Relaxed structures: P-3m1 NiTe2(0001) on I4/mmm In(101)

3 cells of NiTe2(0001) on 4 of In(101), with [01-10] along [010]; the film is strained by −0.2% and −0.8% in the plane and +0.8% along its normal. The learned potential PET-MAD placed the film on the substrate, for up to three pairs of terminations. DFT then relaxed up to 6 Å on each side of the interface, with the rest of the substrate held and the rest of the film rigid, and the same atoms of each slab alone.

The interface (20 In, 9 Ni and 18 Te atoms), relaxed in r2SCAN+rVV10:
47
Lattice="6.614 0 0 3.307 5.7638 0 0 0 40.32" pbc="T T F"
In 1.653 1.05 6.71
In 4.96 1.05 6.71
In 3.307 3.932 6.71
In 6.614 3.932 6.71
In 3.307 0.064 9.417
In 6.614 0.064 9.417
In 4.961 2.946 9.417
In 8.268 2.946 9.417
In 3.307 1.969 12.048
In 6.614 1.969 12.048
In 4.96 4.851 12.048
In 8.267 4.851 12.048
In 1.679 0.872 14.732
In 4.992 1.044 14.735
In 6.611 3.845 14.711
In 3.21 3.881 14.727
In 3.456 0.002 17.431
In 1.588 2.743 17.391
In 4.891 3.02 17.418
In 9.917 5.758 17.537
Te 5.399 1.844 20.254
Te 8.72 3.721 20.269
Te 5.44 5.674 20.25
Ni 3.204 1.83 21.606
Ni 6.514 3.749 21.589
Ni 9.819 5.673 21.601
Te 7.607 1.829 22.912
Te 4.309 3.758 22.906
Te 7.603 5.675 22.904
Te 5.38 1.865 25.567
Te 8.687 3.786 25.567
Te 5.38 5.708 25.567
Ni 3.172 1.867 26.882
Ni 6.479 3.788 26.882
Ni 9.786 5.709 26.882
Te 7.579 1.866 28.194
Te 4.272 3.787 28.194
Te 7.579 5.708 28.194
Te 5.36 1.861 30.939
Te 8.666 3.782 30.939
Te 5.36 5.704 30.939
Ni 3.152 1.861 32.23
Ni 6.459 3.782 32.23
Ni 9.766 5.703 32.23
Te 7.557 1.862 33.567
Te 4.25 3.783 33.567
Te 7.557 5.704 33.567

The strained slab of P-3m1 NiTe2(0001) alone (9 Ni and 18 Te atoms), relaxed in r2SCAN+rVV10:
27
Lattice="6.614 0 0 3.307 5.7638 0 0 0 26.88" pbc="T T F"
Te 5.422 1.831 6.753
Te 8.729 3.752 6.753
Te 5.422 5.673 6.753
Ni 3.214 1.829 8.088
Ni 6.521 3.75 8.088
Ni 9.828 5.672 8.088
Te 7.618 1.83 9.379
Te 4.311 3.751 9.379
Te 7.618 5.672 9.379
Te 5.406 1.835 12.128
Te 8.713 3.756 12.128
Te 5.406 5.678 12.128
Ni 3.198 1.837 13.442
Ni 6.505 3.758 13.442
Ni 9.812 5.679 13.442
Te 7.606 1.836 14.754
Te 4.299 3.757 14.754
Te 7.606 5.678 14.754
Te 5.386 1.831 17.499
Te 8.693 3.752 17.499
Te 5.386 5.673 17.499
Ni 3.178 1.83 18.79
Ni 6.485 3.752 18.79
Ni 9.792 5.673 18.79
Te 7.583 1.832 20.127
Te 4.276 3.753 20.127
Te 7.583 5.674 20.127
